Relaxed structures: Ccce AuSn4(010) on Pm-3m ZrRu(100)

1 cell of AuSn4(010) on 4 of ZrRu(100), with [100] along [010]; the film is strained by −0.1% and −0.4% in the plane and +0.5% along its normal. The learned potential PET-MAD placed the film on the substrate, for up to three pairs of terminations. DFT then relaxed up to 6 Å on each side of the interface, with the rest of the substrate held and the rest of the film rigid, and the same atoms of each slab alone.

The interface (4 Au, 16 Ru, 16 Sn and 16 Zr atoms), relaxed in r2SCAN+rVV10:
52
Lattice="6.5082 0 0 0 6.5082 0 0 0 35.84" pbc="T T F"
Zr 0 0.003 6.632
Zr 3.254 0.003 6.632
Zr 0 3.257 6.632
Zr 3.254 3.257 6.632
Ru 1.626 1.625 8.185
Ru 4.88 1.625 8.185
Ru 1.626 4.879 8.185
Ru 4.88 4.879 8.185
Zr 0.004 0.003 9.877
Zr 3.259 0.003 9.877
Zr 0.004 3.257 9.877
Zr 3.259 3.257 9.877
Ru 1.627 1.627 11.498
Ru 4.881 1.627 11.498
Ru 1.627 4.881 11.498
Ru 4.881 4.881 11.498
Zr 0 0.001 13.131
Zr 3.25 3.25 13.13
Zr 0 3.251 13.127
Zr 3.249 -0.001 13.159
Ru 1.627 1.619 14.71
Ru 4.871 1.615 14.724
Ru 1.631 4.881 14.728
Ru 4.871 4.882 14.727
Zr 3.259 3.249 16.378
Zr 6.479 3.269 16.383
Zr 6.496 6.485 16.382
Zr 3.263 6.489 16.488
Ru 1.566 1.658 17.775
Ru 4.963 1.631 17.911
Ru 1.598 4.808 17.943
Ru 4.887 4.839 18.064
Sn 0.175 0.042 19.529
Sn 3.176 3.083 19.485
Au 3.039 0.212 19.597
Sn 0.059 3.175 19.595
Sn 4.537 5.154 21.113
Sn 3.62 1.502 22.123
Sn 6.19 2.941 22.582
Sn 0.483 6.426 22.708
Sn 2.604 4.323 23.219
Au 1.923 1.796 24.376
Au 5.174 5.05 24.367
Sn 6.253 0.716 25.943
Sn 4.106 2.869 25.932
Sn 0.845 3.974 25.894
Sn 3 6.128 25.891
Sn 3.331 3.601 28.732
Sn 0.522 6.494 28.749
Sn 0.489 3.653 28.788
Sn 3.361 6.444 28.784
Au 5.179 1.795 29.196

The strained slab of Ccce AuSn4(010) alone (4 Au and 16 Sn atoms), relaxed in r2SCAN+rVV10:
20
Lattice="6.5082 0 0 0 6.5082 0 0 0 23.04" pbc="T T F"
Au 1.858 4.972 6.672
Sn 3.679 0.304 7.135
Sn 0.039 3.132 7.139
Sn 0.026 0.277 7.227
Sn 3.692 3.159 7.224
Sn 4.039 0.649 10.012
Sn 6.183 2.79 10.017
Sn 2.93 3.897 10.009
Sn 0.78 6.051 10.013
Au 1.857 1.72 11.529
Au 5.108 4.974 11.519
Sn 0.779 3.898 13.047
Sn 2.934 6.052 13.043
Sn 6.186 0.64 13.095
Sn 4.04 2.793 13.085
Sn 3.265 3.525 15.884
Sn 0.422 3.577 15.94
Sn 0.456 6.418 15.901
Sn 3.295 6.368 15.936
Au 5.113 1.719 16.348

The interface (4 Au, 16 Ru, 16 Sn and 16 Zr atoms), relaxed in r2SCAN+rVV10:
52
Lattice="6.5082 0 0 0 6.5082 0 0 0 36" pbc="T T F"
Ru 1.625 1.621 6.543
Ru 4.88 1.621 6.543
Ru 1.625 4.875 6.543
Ru 4.88 4.875 6.543
Zr 3.253 3.247 7.796
Zr 6.507 3.247 7.796
Zr 3.253 6.502 7.796
Zr 6.507 6.502 7.796
Ru 1.626 1.624 9.529
Ru 4.88 1.624 9.529
Ru 1.626 4.878 9.529
Ru 4.88 4.878 9.529
Zr 0 0 11.087
Zr 3.254 0 11.087
Zr 0 3.254 11.087
Zr 3.254 3.254 11.087
Ru 1.627 1.627 12.734
Ru 1.626 4.881 12.747
Ru 4.88 4.881 12.737
Ru 4.88 1.627 12.756
Zr 3.236 0.023 14.349
Zr 0.015 3.232 14.349
Zr 3.277 3.272 14.353
Zr 6.484 6.492 14.352
Ru 1.626 1.628 15.929
Ru 4.88 4.882 15.939
Ru 1.626 4.882 16.015
Ru 4.88 1.628 16.051
Zr 2.975 0.228 17.64
Zr 0.276 3.03 17.64
Zr 3.447 3.571 17.667
Zr 6.312 6.195 17.666
Au 4.879 1.629 19.304
Sn 6.069 4.101 20.284
Sn 3.689 5.666 20.286
Sn 0.771 0.489 20.351
Sn 2.48 2.77 20.352
Sn 6.001 0.591 23.044
Sn 3.754 2.667 23.047
Sn 0.516 3.852 23.068
Sn 2.734 5.915 23.07
Au 1.622 1.629 24.607
Au 4.879 4.883 24.617
Sn 3.801 0.553 26.135
Sn 5.957 2.707 26.131
Sn 2.701 3.803 26.183
Sn 0.554 5.956 26.173
Sn 3.445 0.231 29.028
Sn 6.288 0.18 28.973
Sn 6.318 3.023 29.024
Sn 3.479 3.073 28.989
Au 1.627 4.882 29.436
